Relaxed structures: Pm-3m SrTiO3(110) on I4/mmm Bi2O2Se(103)

3 cells of SrTiO3(110) on 2 of Bi2O2Se(103), with [001] along [010]; the film is strained by +2.0% and −0.4% in the plane and −0.3% along its normal. The learned potential PET-MAD placed the film on the substrate, for up to three pairs of terminations. DFT then relaxed up to 6 Å on each side of the interface, with the rest of the substrate held and the rest of the film rigid, and the same atoms of each slab alone.

The strained slab of Pm-3m SrTiO3(110) alone (63 O, 21 Sr and 21 Ti atoms), relaxed in r2SCAN+rVV10:
105
Lattice="3.8845 0 0 0 16.8887 0 0 0 32" pbc="T T F"
O 1.17 2.355 6.705
O 1.17 7.985 6.705
O 1.17 13.614 6.705
O 3.112 0.499 7.62
O 3.112 6.128 7.62
O 3.112 11.758 7.621
Ti 1.17 0.951 7.73
Ti 1.17 6.581 7.73
Ti 1.17 12.21 7.73
Sr 3.112 3.57 7.754
Sr 3.112 9.2 7.754
Sr 3.112 14.829 7.754
O 1.17 4.679 8.981
O 1.17 10.309 8.981
O 1.17 15.938 8.981
O 1.169 1.88 9.285
O 1.17 7.51 9.285
O 1.17 13.139 9.285
Sr 3.112 0.709 10.529
O 3.112 3.448 10.488
Ti 1.17 3.556 10.48
Sr 3.112 6.339 10.529
O 3.112 9.078 10.488
Ti 1.168 9.185 10.48
Sr 3.111 11.968 10.529
O 3.112 14.707 10.488
Ti 1.169 14.815 10.48
O 1.169 4.926 11.811
O 1.17 10.556 11.811
O 1.17 16.186 11.811
O 1.17 2.102 11.919
O 1.17 7.731 11.919
O 1.17 13.361 11.92
Ti 1.169 0.7 13.241
O 3.112 0.7 13.241
Sr 3.112 3.515 13.241
Ti 1.169 6.329 13.241
O 3.112 6.329 13.241
Sr 3.112 9.144 13.241
Ti 1.169 11.959 13.241
O 3.112 11.959 13.241
Sr 3.112 14.774 13.241
O 1.169 2.107 14.616
O 1.169 4.922 14.616
O 1.169 7.737 14.616
O 1.169 10.552 14.616
O 1.169 13.366 14.616
O 1.169 16.181 14.616
Sr 3.112 0.7 15.991
Ti 1.169 3.515 15.991
O 3.112 3.515 15.991
Sr 3.112 6.329 15.991
Ti 1.169 9.144 15.991
O 3.112 9.144 15.991
Sr 3.112 11.959 15.991
Ti 1.169 14.774 15.991
O 3.112 14.774 15.991
O 1.169 2.107 17.366
O 1.169 4.922 17.366
O 1.169 7.737 17.366
O 1.169 10.552 17.366
O 1.169 13.366 17.366
O 1.169 16.181 17.366
Ti 1.169 0.7 18.74
O 3.112 0.7 18.74
Sr 3.112 3.515 18.74
Ti 1.169 6.329 18.74
O 3.112 6.329 18.74
Sr 3.112 9.144 18.74
Ti 1.169 11.959 18.74
O 3.112 11.959 18.74
Sr 3.112 14.774 18.74
O 1.169 2.107 20.115
O 1.169 4.922 20.115
O 1.169 7.737 20.115
O 1.169 10.552 20.115
O 1.169 13.366 20.115
O 1.169 16.181 20.115
Sr 3.113 0.744 21.466
O 3.112 3.493 21.493
Ti 1.17 3.591 21.497
Sr 3.113 6.374 21.466
O 3.112 9.122 21.493
Ti 1.17 9.22 21.497
Sr 3.113 12.004 21.466
Ti 1.17 14.85 21.497
O 3.112 14.752 21.493
O 1.172 1.942 22.733
O 1.172 7.572 22.733
O 1.172 13.201 22.733
O 1.17 4.747 22.972
O 1.17 10.377 22.972
O 1.17 16.006 22.972
Sr 3.112 3.637 24.219
Sr 3.112 9.267 24.219
Sr 3.112 14.896 24.219
Ti 1.171 1.022 24.286
Ti 1.171 6.651 24.286
Ti 1.171 12.281 24.286
O 3.113 0.549 24.405
O 3.113 6.179 24.405
O 3.113 11.809 24.405
O 1.169 2.431 25.305
O 1.169 8.06 25.305
O 1.169 13.69 25.305
